Relaxed structures: P63/mmc Hf(10-10) on I4/mmm Ba2HfS4(001)

3 cells of Hf(10-10) on 2 of Ba2HfS4(001), with [0001] along [010]; the film is strained by +3.1% and −2.0% in the plane and −0.7% along its normal. The learned potential PET-MAD placed the film on the substrate, for up to three pairs of terminations. DFT then relaxed up to 6 Å on each side of the interface, with the rest of the substrate held and the rest of the film rigid, and the same atoms of each slab alone.

The interface (Ba12Hf36S24), relaxed in r2SCAN+rVV10:
72
Lattice="4.9221 0 0 0 9.8442 0 0 0 50.4" pbc="T T F"
S 4.919 4.919 7.64
S 4.919 9.841 7.64
Ba 2.464 2.459 8.059
Ba 2.464 7.381 8.059
S 0.004 2.459 10.2
Hf 0.001 4.92 10.159
S 2.462 4.919 10.2
S 0.004 7.381 10.2
Hf 0.001 9.842 10.159
S 2.462 9.841 10.2
Ba 2.461 2.461 12.434
Ba 2.461 7.383 12.434
S 0 0 12.753
S 0 4.922 12.753
S 2.461 2.461 15.508
S 2.461 7.383 15.508
Ba 0 0 15.827
Ba 0 4.922 15.827
S 2.461 0 18.065
S 0 2.461 18.065
Hf 2.461 2.461 18.065
S 2.461 4.922 18.065
S 0 7.383 18.065
Hf 2.461 7.383 18.065
Ba 0 0 20.303
Ba 0 4.922 20.303
S 2.461 2.461 20.621
S 2.461 7.383 20.621
S 0 0 23.377
S 0 4.922 23.377
Ba 2.461 2.461 23.695
Ba 2.461 7.383 23.695
Hf 0 0.002 25.833
Hf 0 4.926 25.852
S 2.461 4.922 25.895
S 0 2.444 26.005
S 0 7.406 25.976
S 2.461 0.006 26.071
Ba 2.461 2.565 28.111
Ba 2.461 7.289 28.091
S 0 4.96 28.414
S 0.001 9.804 28.872
Hf 0.001 4.872 30.855
Hf 0.001 1.581 30.983
Hf 0.001 8.196 30.97
Hf 2.462 3.255 31.876
Hf 2.462 6.514 31.884
Hf 2.462 9.804 31.918
Hf 0 3.25 33.683
Hf 0 6.521 33.681
Hf 0 9.805 33.678
Hf 2.461 1.595 34.57
Hf 2.461 4.886 34.583
Hf 2.461 8.173 34.573
Hf 0.001 1.603 36.453
Hf 0.001 4.885 36.453
Hf 0.001 8.166 36.453
Hf 2.461 3.244 37.316
Hf 2.461 6.526 37.316
Hf 2.461 9.807 37.316
Hf 4.918 3.243 39.178
Hf 4.918 6.524 39.178
Hf 4.918 9.806 39.178
Hf 2.459 1.602 40.063
Hf 2.459 4.883 40.063
Hf 2.459 8.165 40.063
Hf 0.002 1.599 41.868
Hf 0.002 4.881 41.868
Hf 0.002 8.162 41.868
Hf 2.463 3.239 42.727
Hf 2.463 6.521 42.727
Hf 2.463 9.802 42.727

The strained slab of P63/mmc Hf(10-10) alone (Hf30), relaxed in r2SCAN+rVV10:
30
Lattice="4.9221 0 0 0 9.8442 0 0 0 25.6" pbc="T T F"
Hf 0.005 1.613 6.957
Hf 0.005 4.895 6.956
Hf 0.005 8.176 6.957
Hf 2.465 3.254 7.784
Hf 2.465 6.535 7.783
Hf 2.465 9.817 7.784
Hf 0.003 3.253 9.625
Hf 0.003 6.534 9.624
Hf 0.003 9.816 9.624
Hf 2.463 1.612 10.48
Hf 2.463 4.894 10.481
Hf 2.463 8.175 10.48
Hf 0.004 1.611 12.373
Hf 0.004 4.892 12.373
Hf 0.004 8.174 12.373
Hf 2.464 3.252 13.235
Hf 2.464 6.533 13.235
Hf 2.464 9.815 13.235
Hf 4.921 3.25 15.098
Hf 4.921 6.532 15.098
Hf 4.921 9.813 15.098
Hf 2.462 1.609 15.982
Hf 2.462 4.891 15.982
Hf 2.462 8.172 15.982
Hf 0.004 1.607 17.788
Hf 0.004 4.888 17.788
Hf 0.004 8.169 17.788
Hf 2.466 3.247 18.647
Hf 2.466 6.528 18.647
Hf 2.466 9.809 18.647
